Relaxed structures from a DFT study of interstitial H in amorphous In-Zn oxide (In:Zn = 5:1)

They can include metastable forms and reference structures, such as a clean host or a free molecule. Learned potentials proposed many of the starting structures, and made any amorphous part.

A periodic cell (HIn60O102Zn12, charge -1), relaxed in HSE06:
175
Lattice="13.2382 0 0 0 13.2382 0 0 0 13.2382" pbc="T T T"
In 9.305 4.798 0.032
O 7.38 1.853 0.209
In 9.601 10.307 0.175
In 11.125 1.601 0.299
In 13.075 12.179 0.315
Zn 7.278 8.047 0.427
In 5.678 10.875 0.494
O 2.192 8.361 0.6
O 12.502 8.413 0.557
O 6.032 6.456 0.653
In 2.378 10.339 0.709
Zn 7.932 13.114 0.724
In 5.381 1.858 0.752
In 4.171 7.603 0.838
O 10.604 6.089 0.973
O 10.371 3.32 1.114
O 11.228 11.332 1.068
O 1.377 3.356 1.189
O 5.941 12.928 1.313
In 3.34 4.234 1.391
O 7.764 10.728 1.417
In 0.796 7.085 1.466
O 12.42 0.641 1.642
O 2.719 6.096 1.559
O 9.459 0.684 1.653
O 4.28 9.949 1.733
In 1.349 1.409 1.781
O 7.99 4.609 1.822
O 0.821 11.019 1.877
O 3.666 2.209 1.993
Zn 9.734 7.272 2.202
O 10.137 9.168 2.231
In 12.169 9.683 2.205
In 8.42 2.582 2.256
O 7.832 7.731 2.358
O 13.141 5.524 2.465
In 11.264 4.58 2.572
In 6.568 5.985 2.625
In 10.893 12.705 2.735
O 6.391 2.024 2.85
O 4.861 7.46 2.973
In 8.32 9.715 3.174
O 4.695 4.737 3.257
In 5.866 13.179 3.333
O 13.026 8.166 3.446
O 1.519 0.341 3.479
O 12.561 3.272 3.735
In 4.558 9.428 3.734
O 12.169 11.302 3.707
O 9.762 3.382 3.775
O 10.328 6.123 3.751
In 4.435 2.783 3.899
In 1.065 11.506 3.953
O 2.499 9.863 4.095
In 0.787 4.681 4.156
O 9.521 11.061 4.342
O 4.911 11.46 4.285
O 10.318 0.524 4.39
O 6.74 9.508 4.525
O 4.449 0.837 4.611
In 4.035 6.291 4.558
O 2.303 3.23 4.745
O 1.982 6.419 4.692
Zn 11.728 7.113 4.704
O 6.975 5.923 4.802
In 11.231 2.272 4.925
In 8.968 4.972 4.933
In 1.254 8.467 4.91
O 7.102 13.122 5.035
In 1.424 1.266 5.357
In 11.291 10.368 5.434
Zn 3.651 12.432 5.473
Zn 6.662 7.791 5.588
O 4.584 8.078 5.594
In 9.075 12.671 5.582
O 12.894 5.76 5.721
O 0.167 10.109 5.672
O 10.792 8.426 5.777
O 1.801 12.34 5.777
O 12.716 1.16 5.92
O 7.937 3.357 5.889
In 6.295 11.109 5.882
O 5.068 3.125 5.958
In 5.824 1.171 6.257
Zn 6.433 4.516 6.253
O 3.709 5.558 6.718
O 9.858 5.562 6.7
O 10.913 2.977 6.896
In 3.185 3.495 6.906
O 4.991 12.556 6.929
O 2.767 1.48 6.999
In 1.573 6.111 6.957
O 1.722 8.144 6.989
O 8.049 11.36 7.008
O 7.805 8.077 7.057
O 11.466 11.598 7.168
O 9.553 0.658 7.262
In 11.783 4.846 7.277
In 0.728 11.193 7.322
O 1.168 4.118 7.357
In 9.79 7.514 7.439
In 3.696 8.75 7.433
In 8.881 2.687 7.544
O 5.441 9.941 7.504
In 11.733 0.533 7.645
O 6.955 1.375 7.948
O 6.562 5.104 8.042
O 11.764 6.842 8.215
O 2.629 10.641 8.275
O 0.393 13.007 8.291
In 7.476 9.606 8.402
In 8.073 12.879 8.533
In 2.264 0.586 8.769
In 4.739 5.663 8.785
O 9.679 9.227 8.768
In 4.63 11.482 8.775
O 13.111 10.039 9.014
O 3.523 3.962 9.11
O 4.273 7.645 9.053
In 11.102 10.661 9.137
O 12.237 4.309 9.332
O 1.341 6.252 9.301
In 13.157 7.887 9.275
O 6.7 11.462 9.375
O 8.947 3.365 9.512
In 1.2 4.106 9.464
O 9.752 12.144 9.482
O 4.177 0.142 9.623
O 11.555 1.227 9.649
Zn 5.756 1.297 9.561
O 9.254 6.59 9.592
In 7.745 5.202 9.764
O 1.519 2.088 10.032
Zn 11.075 5.939 10.039
O 7.265 8.812 10.298
In 1.731 10.465 10.362
O 7.507 0.525 10.502
O 5.907 2.965 10.475
In 10.931 3.105 10.514
O 3.979 10.187 10.523
O 1.669 12.616 10.531
O 5.953 6.013 10.58
In 9.41 8.415 10.751
In 0.044 0.875 10.872
In 5.338 8.136 10.884
O 1.111 8.527 10.855
O 11.621 7.626 10.96
In 3.943 3.287 11.177
In 10.056 13.11 11.182
O 10.832 10.165 11.348
In 7.726 2.428 11.447
In 1.995 6.713 11.421
H 4.087 10.614 11.409
In 6.852 11.913 11.417
O 2.106 4.426 11.452
O 10.764 4.869 11.691
O 9.78 1.843 11.85
O 7.816 4.523 11.893
O 3.882 7.033 11.991
Zn 12.58 9.317 12.017
In 3.053 13.145 11.981
O 12.535 2.576 12.08
O 11.894 13.168 12.13
O 4.212 1.49 12.248
O 0.768 10.716 12.333
Zn 5.99 5.259 12.405
O 8.793 12.079 12.48
O 0.366 6.105 12.725
In 0.477 4.074 12.767
Zn 11.691 6.779 12.759
O 8.966 8.417 12.775
O 3.721 11.415 12.791
O 5.7 8.91 12.877
O 4.744 3.904 13.11
O 1.418 0.366 13.22

A periodic cell (In60O102Zn12), relaxed in r2SCAN:
174
Lattice="13.2382 0 0 0 13.2382 0 0 0 13.2382" pbc="T T T"
In 9.293 4.835 0.002
O 3.756 11.7 -0.001
O 7.412 1.916 0.167
In 9.789 10.204 0.175
In 11.157 1.592 0.294
In 13.077 12.165 0.256
Zn 7.974 0.002 0.516
O 2.091 8.318 0.547
Zn 7.306 8.358 0.534
O 12.433 8.425 0.519
O 6.054 6.799 0.593
In 2.372 10.302 0.641
In 5.418 1.914 0.726
In 5.602 10.93 0.737
O 10.62 6.098 0.96
In 4.035 7.513 0.976
O 10.335 3.317 1.097
O 11.259 11.35 1.079
O 1.374 3.341 1.224
O 6.132 12.906 1.267
In 3.337 4.204 1.39
O 7.587 10.325 1.421
In 0.703 7.09 1.477
O 12.466 0.622 1.635
O 9.484 0.651 1.578
O 2.634 6.054 1.631
In 1.414 1.344 1.69
O 7.932 4.615 1.749
O 4.295 9.608 1.653
O 0.822 10.994 1.855
O 3.685 2.158 1.954
In 8.442 2.585 2.208
Zn 9.784 7.258 2.217
O 10.153 9.175 2.198
In 12.208 9.694 2.213
O 13.105 5.496 2.448
O 7.903 7.668 2.447
In 11.246 4.547 2.563
In 6.575 6.005 2.579
In 10.915 12.723 2.731
O 6.415 2.012 2.814
O 4.879 7.354 3.045
O 4.692 4.685 3.196
In 8.341 9.627 3.263
In 5.967 13.195 3.324
O 1.6 0.305 3.417
O 13.058 8.138 3.415
O 12.563 3.223 3.697
O 12.16 11.307 3.719
O 9.745 3.365 3.763
O 10.331 6.098 3.757
In 4.575 9.347 3.765
In 4.441 2.744 3.886
In 1.073 11.5 3.927
In 0.818 4.633 4.087
O 2.528 9.84 4.098
O 4.943 11.434 4.151
O 10.218 0.523 4.362
O 9.503 11.001 4.398
O 4.477 0.791 4.589
In 4.063 6.19 4.615
O 6.711 9.439 4.581
O 2.333 3.209 4.727
O 1.995 6.4 4.699
Zn 11.783 7.043 4.668
O 6.932 5.859 4.81
In 11.226 2.233 4.889
In 8.954 4.954 4.942
In 1.261 8.447 4.93
O 7.104 13.077 5.087
In 1.455 1.243 5.307
Zn 3.662 12.367 5.383
In 11.304 10.342 5.457
Zn 6.641 7.708 5.608
O 4.547 8.044 5.625
In 9.094 12.632 5.647
O 12.908 5.673 5.656
O 10.849 8.365 5.722
O 0.183 10.109 5.66
O 1.822 12.338 5.744
O 12.722 1.046 5.791
O 5.073 3.106 5.946
O 7.955 3.315 5.915
In 6.265 11.093 5.874
In 5.757 1.124 6.314
Zn 6.442 4.465 6.279
O 9.935 5.423 6.71
O 3.705 5.522 6.724
O 10.98 2.805 6.949
In 3.196 3.46 6.927
In 1.559 6.051 6.923
O 4.935 12.478 6.923
O 2.824 1.438 6.976
O 7.9 7.931 6.991
O 8.032 11.326 7.044
O 1.62 8.1 7.064
O 11.438 11.636 7.176
In 11.881 4.71 7.251
In 0.725 11.246 7.307
O 9.529 0.592 7.36
O 1.134 4.055 7.359
In 9.914 7.41 7.399
In 3.656 8.793 7.423
O 5.517 9.879 7.515
In 11.753 0.632 7.616
In 8.872 2.645 7.591
O 6.911 1.351 7.987
O 6.548 5.124 8.042
O 11.897 6.752 8.153
In 7.615 9.55 8.216
O 2.637 10.632 8.165
O 0.39 13.08 8.266
In 8.03 12.856 8.608
O 9.826 9.163 8.672
In 2.294 0.591 8.774
In 4.721 5.691 8.797
In 4.637 11.428 8.84
O 4.159 7.651 9.047
O 13.153 10.067 8.986
O 3.523 3.953 9.114
In 0.072 7.908 9.101
In 11.146 10.695 9.144
O 12.278 4.234 9.337
O 1.413 6.209 9.32
O 8.964 3.414 9.531
In 1.244 4.086 9.497
O 9.36 6.556 9.523
O 6.652 11.486 9.474
O 4.197 0.139 9.696
O 11.459 1.128 9.688
Zn 5.817 1.219 9.683
In 7.752 5.288 9.746
O 9.496 11.805 9.695
Zn 11.208 5.888 9.971
O 1.514 2.068 10.061
O 7.423 8.898 10.185
In 1.881 10.42 10.335
O 5.917 2.98 10.444
O 7.733 0.613 10.513
In 10.951 3.091 10.534
O 4.004 10.213 10.491
O 1.697 12.565 10.476
O 5.962 6.206 10.551
In 9.645 8.337 10.683
In 5.186 8.364 10.803
O 1.127 8.515 10.817
In 0.047 0.814 10.914
O 11.712 7.567 10.901
In 9.892 13.195 11.122
In 3.989 3.31 11.195
In 7.439 10.749 11.214
In 7.761 2.533 11.387
In 2.03 6.731 11.45
O 10.939 10.092 11.372
O 2.174 4.454 11.509
O 10.794 4.901 11.685
O 9.787 1.91 11.906
O 7.772 4.643 11.868
In 3.13 13.1 11.898
Zn 12.709 9.243 11.961
O 12.546 2.566 12.074
O 3.925 7.21 12.067
O 11.781 13.126 12.118
O 4.218 1.518 12.274
O 0.851 10.708 12.314
Zn 5.975 5.49 12.391
O 6.124 9.618 12.419
O 8.668 11.885 12.492
O 0.372 6.101 12.724
Zn 11.696 6.72 12.701
O 8.923 8.482 12.652
In 0.494 4.064 12.78
O 1.354 0.418 13.03
O 4.811 4.03 13.121
